Relaxed surfaces of ErRhP (Pnma)

Miller indices refer to the conventional cell with roughly a = 6.8 Å, b = 3.9 Å, c = 7.3 Å. A slab's termination, or an adsorbate's site, needn't be the most stable one. Unless it was free, the lattice is the bulk crystal's, which may come from another functional.

A (101) slab (8 Er, 8 P and 8 Rh atoms), relaxed in r2SCAN:
24
Lattice="3.9856 0 0 0 10.044 0 0 0 23.6655" pbc="T T F"
Er 2.989 1.925 7.78
Er 0.996 7.017 7.852
P 0.996 10.031 7.99
P 0.996 3.801 8.359
Rh 2.989 8.919 8.437
Rh 2.989 5.079 8.584
Rh 0.996 1.714 9.819
P 2.989 7.066 9.888
Rh 0.996 6.038 10.568
Er 2.989 3.734 10.82
Er 0.996 8.997 10.809
P 2.989 0.999 11.077
P 0.996 4.622 12.589
Er 0.996 1.887 12.846
Er 2.989 6.668 12.857
Rh 2.989 9.627 13.098
Rh 2.989 3.907 13.847
P 0.996 8.599 13.777
Rh 0.996 0.542 15.082
Rh 0.996 6.746 15.228
P 2.989 1.82 15.306
P 2.989 5.634 15.676
Er 2.989 8.648 15.813
Er 0.996 3.696 15.886

A (101) slab with H added as an adsorbate (16 Er, 1 H, 16 P and 16 Rh atoms), relaxed in r2SCAN with the first 24 atoms held:
49
Lattice="7.9713 0 0 0 10.044 0 0 0 23.6655" pbc="T T F"
Er 2.989 1.925 6.53
Er 6.975 1.925 6.53
Er 0.996 7.017 6.602
Er 4.982 7.017 6.602
P 0.996 10.031 6.74
P 4.982 10.031 6.74
P 0.996 3.801 7.109
P 4.982 3.801 7.109
Rh 2.989 8.919 7.187
Rh 6.975 8.919 7.187
Rh 2.989 5.079 7.334
Rh 6.975 5.079 7.334
Rh 0.996 1.714 8.569
Rh 4.982 1.714 8.569
P 2.989 7.066 8.638
P 6.975 7.066 8.638
Rh 0.996 6.038 9.318
Rh 4.982 6.038 9.318
Er 2.989 3.734 9.57
Er 6.975 3.734 9.57
Er 0.996 8.997 9.559
Er 4.982 8.997 9.559
P 2.989 0.999 9.827
P 6.975 0.999 9.827
P 4.982 4.577 11.371
P 0.996 4.747 11.36
Er 3.111 6.702 11.537
Er 6.853 6.702 11.537
Er 0.996 1.919 11.581
Er 4.982 1.864 11.607
Rh 2.999 9.617 11.888
Rh 6.965 9.617 11.888
P 0.996 8.498 12.453
Rh 2.92 3.994 12.625
Rh 7.044 3.994 12.625
P 4.982 8.601 12.624
Rh 0.996 6.061 13.424
Rh 0.996 0.545 13.744
Rh 4.982 0.5 13.869
P 2.997 1.767 14.043
P 6.967 1.767 14.043
Rh 4.982 6.802 14.123
P 3.028 5.629 14.457
P 6.936 5.629 14.457
Er 4.982 3.66 14.617
Er 2.751 8.547 14.636
Er 7.213 8.547 14.636
Er 0.996 3.539 14.772
H 0.996 8.521 15.91

A (101) slab with H added as an adsorbate (16 Er, 1 H, 16 P and 16 Rh atoms), relaxed in r2SCAN with the first 24 atoms held:
49
Lattice="7.9713 0 0 0 10.044 0 0 0 23.6655" pbc="T T F"
Er 2.989 1.925 6.53
Er 6.975 1.925 6.53
Er 0.996 7.017 6.602
Er 4.982 7.017 6.602
P 0.996 10.031 6.74
P 4.982 10.031 6.74
P 0.996 3.801 7.109
P 4.982 3.801 7.109
Rh 2.989 8.919 7.187
Rh 6.975 8.919 7.187
Rh 2.989 5.079 7.334
Rh 6.975 5.079 7.334
Rh 0.996 1.714 8.569
Rh 4.982 1.714 8.569
P 2.989 7.066 8.638
P 6.975 7.066 8.638
Rh 0.996 6.038 9.318
Rh 4.982 6.038 9.318
Er 2.989 3.734 9.57
Er 6.975 3.734 9.57
Er 0.996 8.997 9.559
Er 4.982 8.997 9.559
P 2.989 0.999 9.827
P 6.975 0.999 9.827
P 4.982 4.603 11.381
P 0.996 4.719 11.358
Er 3.092 6.693 11.521
Er 6.872 6.693 11.521
Er 0.996 1.869 11.642
Er 4.982 1.884 11.584
Rh 2.973 9.616 11.903
Rh 6.991 9.616 11.903
P 0.996 8.492 12.476
Rh 2.903 3.975 12.628
Rh 7.061 3.975 12.628
P 4.982 8.565 12.564
Rh 0.996 6.154 13.45
Rh 4.982 0.501 13.811
Rh 0.996 0.372 13.938
P 2.979 1.754 13.97
P 6.985 1.754 13.97
Rh 4.982 6.669 14.034
P 2.996 5.564 14.494
P 6.968 5.564 14.494
Er 4.982 3.612 14.621
Er 2.933 8.509 14.565
Er 7.031 8.509 14.565
Er 0.996 3.526 14.763
H 0.996 9.411 15.485

A (101) slab (16 Er, 16 P and 16 Rh atoms), relaxed in r2SCAN with the first 24 atoms held:
48
Lattice="7.9713 0 0 0 10.044 0 0 0 23.6655" pbc="T T F"
Er 2.989 1.925 6.53
Er 6.975 1.925 6.53
Er 0.996 7.017 6.602
Er 4.982 7.017 6.602
P 0.996 10.031 6.74
P 4.982 10.031 6.74
P 0.996 3.801 7.109
P 4.982 3.801 7.109
Rh 2.989 8.919 7.187
Rh 6.975 8.919 7.187
Rh 2.989 5.079 7.334
Rh 6.975 5.079 7.334
Rh 0.996 1.714 8.569
Rh 4.982 1.714 8.569
P 2.989 7.066 8.638
P 6.975 7.066 8.638
Rh 0.996 6.038 9.318
Rh 4.982 6.038 9.318
Er 2.989 3.734 9.57
Er 6.975 3.734 9.57
Er 0.996 8.997 9.559
Er 4.982 8.997 9.559
P 2.989 0.999 9.827
P 6.975 0.999 9.827
P 4.982 4.591 11.384
P 0.996 4.716 11.366
Er 3.087 6.691 11.522
Er 6.878 6.691 11.522
Er 0.996 1.888 11.611
Er 4.982 1.879 11.589
Rh 2.975 9.612 11.859
Rh 6.989 9.612 11.859
P 0.996 8.488 12.517
P 4.982 8.577 12.515
Rh 2.916 3.991 12.642
Rh 7.048 3.991 12.642
Rh 0.996 6.151 13.481
Rh 0.996 0.448 13.847
Rh 4.982 0.51 13.818
Rh 4.982 6.72 14.032
P 2.976 1.75 14.056
P 6.989 1.75 14.056
P 3.005 5.592 14.507
P 6.959 5.592 14.507
Er 2.97 8.565 14.513
Er 6.995 8.565 14.513
Er 4.982 3.634 14.638
Er 0.996 3.538 14.777

A (101) slab with CO added as an adsorbate (1 C, 16 Er, 1 O, 16 P and 16 Rh atoms), relaxed in r2SCAN with the first 24 atoms held:
50
Lattice="7.9713 0 0 0 10.044 0 0 0 23.6655" pbc="T T F"
Er 2.989 1.925 6.53
Er 6.975 1.925 6.53
Er 0.996 7.017 6.602
Er 4.982 7.017 6.602
P 0.996 10.031 6.74
P 4.982 10.031 6.74
P 0.996 3.801 7.109
P 4.982 3.801 7.109
Rh 2.989 8.919 7.187
Rh 6.975 8.919 7.187
Rh 2.989 5.079 7.334
Rh 6.975 5.079 7.334
Rh 0.996 1.714 8.569
Rh 4.982 1.714 8.569
P 2.989 7.066 8.638
P 6.975 7.066 8.638
Rh 0.996 6.038 9.318
Rh 4.982 6.038 9.318
Er 2.989 3.734 9.57
Er 6.975 3.734 9.57
Er 0.996 8.997 9.559
Er 4.982 8.997 9.559
P 2.989 0.999 9.827
P 6.975 0.999 9.827
P 4.982 4.555 11.322
P 0.996 4.626 11.355
Er 0.996 1.9 11.589
Er 2.991 6.69 11.599
Er 6.973 6.69 11.599
Rh 2.924 9.627 11.74
Rh 7.04 9.626 11.74
Er 4.983 1.747 11.853
P 4.982 8.581 12.359
Rh 3.038 3.947 12.642
Rh 6.926 3.947 12.642
P 0.996 8.647 12.598
Rh 0.996 0.611 13.825
Rh 4.983 6.814 13.94
P 2.996 1.889 14.025
P 6.967 1.89 14.027
Rh 0.995 6.941 14.092
P 2.962 5.808 14.415
P 7.001 5.806 14.416
Er 3.178 8.913 14.548
Er 6.786 8.914 14.548
Er 0.997 3.821 14.602
Er 4.981 3.865 14.685
Rh 4.981 1.002 15.136
C 4.976 0.038 16.712
O 4.972 9.641 17.794

A (101) slab with CO added as an adsorbate (1 C, 16 Er, 1 O, 16 P and 16 Rh atoms), relaxed in r2SCAN with the first 24 atoms held:
50
Lattice="7.9713 0 0 0 10.044 0 0 0 23.6655" pbc="T T F"
Er 2.989 1.925 6.53
Er 6.975 1.925 6.53
Er 0.996 7.017 6.602
Er 4.982 7.017 6.602
P 0.996 10.031 6.74
P 4.982 10.031 6.74
P 0.996 3.801 7.109
P 4.982 3.801 7.109
Rh 2.989 8.919 7.187
Rh 6.975 8.919 7.187
Rh 2.989 5.079 7.334
Rh 6.975 5.079 7.334
Rh 0.996 1.714 8.569
Rh 4.982 1.714 8.569
P 2.989 7.066 8.638
P 6.975 7.066 8.638
Rh 0.996 6.038 9.318
Rh 4.982 6.038 9.318
Er 2.989 3.734 9.57
Er 6.975 3.734 9.57
Er 0.996 8.997 9.559
Er 4.982 8.997 9.559
P 2.989 0.999 9.827
P 6.975 0.999 9.827
P 0.995 4.623 11.334
P 4.984 4.639 11.355
Er 4.977 1.886 11.568
Er 3.003 6.681 11.563
Er 6.956 6.673 11.56
Er 1.004 1.84 11.661
Rh 2.956 9.612 11.887
Rh 6.998 9.635 11.91
P 4.982 8.546 12.532
Rh 2.964 3.922 12.565
Rh 7.003 3.886 12.564
P 0.984 8.593 12.572
Rh 0.988 6.547 13.745
Rh 4.977 0.481 13.783
P 3.027 1.835 13.906
P 6.954 1.79 13.886
Rh 4.965 6.582 13.907
Rh 1.036 0.431 14.211
P 2.966 5.532 14.447
P 6.979 5.519 14.414
Er 4.982 3.617 14.641
Er 6.914 8.44 14.631
Er 3.01 8.471 14.576
Er 0.993 3.592 14.683
C 0.688 9.795 15.892
O 7.91 9.29 16.692

A (101) slab (16 Er, 16 P and 16 Rh atoms), relaxed in r2SCAN with the first 24 atoms held:
48
Lattice="7.9713 0 0 0 10.044 0 0 0 23.6655" pbc="T T F"
Er 2.989 1.925 6.53
Er 6.975 1.925 6.53
Er 0.996 7.017 6.602
Er 4.982 7.017 6.602
P 0.996 10.031 6.74
P 4.982 10.031 6.74
P 0.996 3.801 7.109
P 4.982 3.801 7.109
Rh 2.989 8.919 7.187
Rh 6.975 8.919 7.187
Rh 2.989 5.079 7.334
Rh 6.975 5.079 7.334
Rh 0.996 1.714 8.569
Rh 4.982 1.714 8.569
P 2.989 7.066 8.638
P 6.975 7.066 8.638
Rh 0.996 6.038 9.318
Rh 4.982 6.038 9.318
Er 2.989 3.734 9.57
Er 6.975 3.734 9.57
Er 0.996 8.997 9.559
Er 4.982 8.997 9.559
P 2.989 0.999 9.827
P 6.975 0.999 9.827
P 0.997 4.643 11.348
P 4.982 4.542 11.355
Er 0.997 1.912 11.587
Er 3.014 6.678 11.626
Er 6.95 6.678 11.626
Rh 2.935 9.645 11.746
Rh 7.029 9.645 11.746
Er 4.982 1.751 11.847
P 4.982 8.604 12.361
P 0.996 8.651 12.531
Rh 2.986 3.917 12.67
Rh 6.978 3.917 12.67
Rh 0.997 0.588 13.836
P 2.944 1.877 13.98
P 7.02 1.877 13.98
Rh 4.982 6.943 14.031
Rh 0.998 7.073 14.141
P 2.951 5.901 14.453
P 7.015 5.903 14.454
Er 3.178 8.981 14.545
Er 6.786 8.981 14.545
Er 0.996 3.918 14.607
Er 4.983 4.011 14.618
Rh 4.982 1.329 14.867

A (101) slab (16 Er, 16 P and 16 Rh atoms), relaxed in HSE06+D4 with the first 24 atoms held:
48
Lattice="7.9713 0 0 0 10.044 0 0 0 23.6655" pbc="T T F"
Er 2.989 1.925 6.53
Er 6.975 1.925 6.53
Er 0.996 7.017 6.602
Er 4.982 7.017 6.602
P 0.996 10.031 6.74
P 4.982 10.031 6.74
P 0.996 3.801 7.109
P 4.982 3.801 7.109
Rh 2.989 8.919 7.187
Rh 6.975 8.919 7.187
Rh 2.989 5.079 7.334
Rh 6.975 5.079 7.334
Rh 0.996 1.714 8.569
Rh 4.982 1.714 8.569
P 2.989 7.066 8.638
P 6.975 7.066 8.638
Rh 0.996 6.038 9.318
Rh 4.982 6.038 9.318
Er 2.989 3.734 9.57
Er 6.975 3.734 9.57
Er 0.996 8.997 9.559
Er 4.982 8.997 9.559
P 2.989 0.999 9.827
P 6.975 0.999 9.827
P 0.996 4.61 11.325
P 4.982 4.61 11.325
Er 0.996 1.876 11.533
Er 4.982 1.876 11.533
Er 2.989 6.657 11.537
Er 6.975 6.657 11.537
Rh 2.989 9.611 11.827
Rh 6.975 9.611 11.827
Rh 2.989 3.881 12.515
Rh 6.975 3.881 12.515
P 0.996 8.57 12.463
P 4.982 8.57 12.463
Rh 0.996 0.492 13.734
Rh 4.982 0.492 13.734
Rh 0.996 6.677 13.84
Rh 4.982 6.677 13.84
P 2.989 1.77 13.89
P 6.975 1.77 13.89
P 2.989 5.575 14.308
P 6.975 5.575 14.308
Er 0.996 3.653 14.533
Er 4.982 3.653 14.533
Er 2.989 8.566 14.468
Er 6.975 8.566 14.468

A (101) slab with H added as an adsorbate (16 Er, 1 H, 16 P and 16 Rh atoms), relaxed in HSE06+D4 with the first 24 atoms held:
49
Lattice="7.9713 0 0 0 10.044 0 0 0 23.6655" pbc="T T F"
Er 2.989 1.925 6.53
Er 6.975 1.925 6.53
Er 0.996 7.017 6.602
Er 4.982 7.017 6.602
P 0.996 10.031 6.74
P 4.982 10.031 6.74
P 0.996 3.801 7.109
P 4.982 3.801 7.109
Rh 2.989 8.919 7.187
Rh 6.975 8.919 7.187
Rh 2.989 5.079 7.334
Rh 6.975 5.079 7.334
Rh 0.996 1.714 8.569
Rh 4.982 1.714 8.569
P 2.989 7.066 8.638
P 6.975 7.066 8.638
Rh 0.996 6.038 9.318
Rh 4.982 6.038 9.318
Er 2.989 3.734 9.57
Er 6.975 3.734 9.57
Er 0.996 8.997 9.559
Er 4.982 8.997 9.559
P 2.989 0.999 9.827
P 6.975 0.999 9.827
P 4.982 4.562 11.337
P 0.996 4.735 11.327
Er 0.996 1.911 11.519
Er 4.982 1.864 11.548
Er 3.112 6.689 11.487
Er 6.853 6.689 11.487
Rh 3.002 9.605 11.855
Rh 6.962 9.605 11.855
P 0.996 8.486 12.391
Rh 2.92 3.986 12.55
Rh 7.044 3.986 12.55
P 4.982 8.587 12.55
Rh 0.996 6.005 13.346
Rh 0.996 0.514 13.651
Rh 4.982 0.473 13.773
P 2.996 1.736 13.91
P 6.968 1.736 13.91
Rh 4.982 6.763 14
P 3.032 5.606 14.34
P 6.932 5.606 14.34
Er 4.982 3.629 14.513
Er 2.755 8.509 14.544
Er 7.209 8.509 14.544
Er 0.996 3.488 14.67
H 0.996 8.487 15.795

A (101) slab with H added as an adsorbate (16 Er, 1 H, 16 P and 16 Rh atoms), relaxed in HSE06+D4 with the first 24 atoms held:
49
Lattice="7.9713 0 0 0 10.044 0 0 0 23.6655" pbc="T T F"
Er 2.989 1.925 6.53
Er 6.975 1.925 6.53
Er 0.996 7.017 6.602
Er 4.982 7.017 6.602
P 0.996 10.031 6.74
P 4.982 10.031 6.74
P 0.996 3.801 7.109
P 4.982 3.801 7.109
Rh 2.989 8.919 7.187
Rh 6.975 8.919 7.187
Rh 2.989 5.079 7.334
Rh 6.975 5.079 7.334
Rh 0.996 1.714 8.569
Rh 4.982 1.714 8.569
P 2.989 7.066 8.638
P 6.975 7.066 8.638
Rh 0.996 6.038 9.318
Rh 4.982 6.038 9.318
Er 2.989 3.734 9.57
Er 6.975 3.734 9.57
Er 0.996 8.997 9.559
Er 4.982 8.997 9.559
P 2.989 0.999 9.827
P 6.975 0.999 9.827
P 0.996 4.706 11.327
P 4.982 4.59 11.365
Er 4.982 1.884 11.533
Er 3.097 6.677 11.477
Er 6.867 6.677 11.477
Er 0.996 1.856 11.578
Rh 2.969 9.58 11.866
Rh 6.995 9.58 11.866
P 0.996 8.47 12.427
Rh 2.901 3.961 12.546
Rh 7.063 3.961 12.546
P 4.982 8.556 12.513
Rh 0.996 6.103 13.367
Rh 4.982 0.472 13.726
Rh 0.996 0.307 13.834
P 2.978 1.725 13.867
P 6.986 1.725 13.867
Rh 4.982 6.621 13.909
P 3.003 5.528 14.371
P 6.961 5.528 14.371
Er 4.982 3.573 14.536
Er 2.937 8.464 14.484
Er 7.028 8.464 14.484
Er 0.996 3.482 14.674
H 0.996 9.423 15.406

A (101) slab with CO added as an adsorbate (1 C, 16 Er, 1 O, 16 P and 16 Rh atoms), relaxed in HSE06+D4 with the first 24 atoms held:
50
Lattice="7.9713 0 0 0 10.044 0 0 0 23.6655" pbc="T T F"
Er 2.989 1.925 6.53
Er 6.975 1.925 6.53
Er 0.996 7.017 6.602
Er 4.982 7.017 6.602
P 0.996 10.031 6.74
P 4.982 10.031 6.74
P 0.996 3.801 7.109
P 4.982 3.801 7.109
Rh 2.989 8.919 7.187
Rh 6.975 8.919 7.187
Rh 2.989 5.079 7.334
Rh 6.975 5.079 7.334
Rh 0.996 1.714 8.569
Rh 4.982 1.714 8.569
P 2.989 7.066 8.638
P 6.975 7.066 8.638
Rh 0.996 6.038 9.318
Rh 4.982 6.038 9.318
Er 2.989 3.734 9.57
Er 6.975 3.734 9.57
Er 0.996 8.997 9.559
Er 4.982 8.997 9.559
P 2.989 0.999 9.827
P 6.975 0.999 9.827
P 0.996 4.659 11.353
P 4.983 4.652 11.38
Er 4.978 1.876 11.516
Er 3.012 6.68 11.468
Er 6.946 6.673 11.465
Er 1.002 1.828 11.596
Rh 2.947 9.567 11.856
Rh 7.011 9.586 11.884
Rh 2.962 3.889 12.495
Rh 7.004 3.862 12.484
P 0.986 8.52 12.499
P 4.984 8.516 12.476
Rh 0.988 6.373 13.54
Rh 4.974 0.43 13.692
Rh 4.964 6.429 13.695
P 3.024 1.782 13.811
P 6.948 1.76 13.801
Rh 1.034 0.324 14.06
P 6.977 5.435 14.315
P 2.966 5.45 14.349
Er 6.905 8.32 14.503
Er 3.024 8.361 14.459
Er 0.989 3.501 14.622
Er 4.977 3.534 14.584
C 0.649 9.75 15.731
O 7.919 9.229 16.549
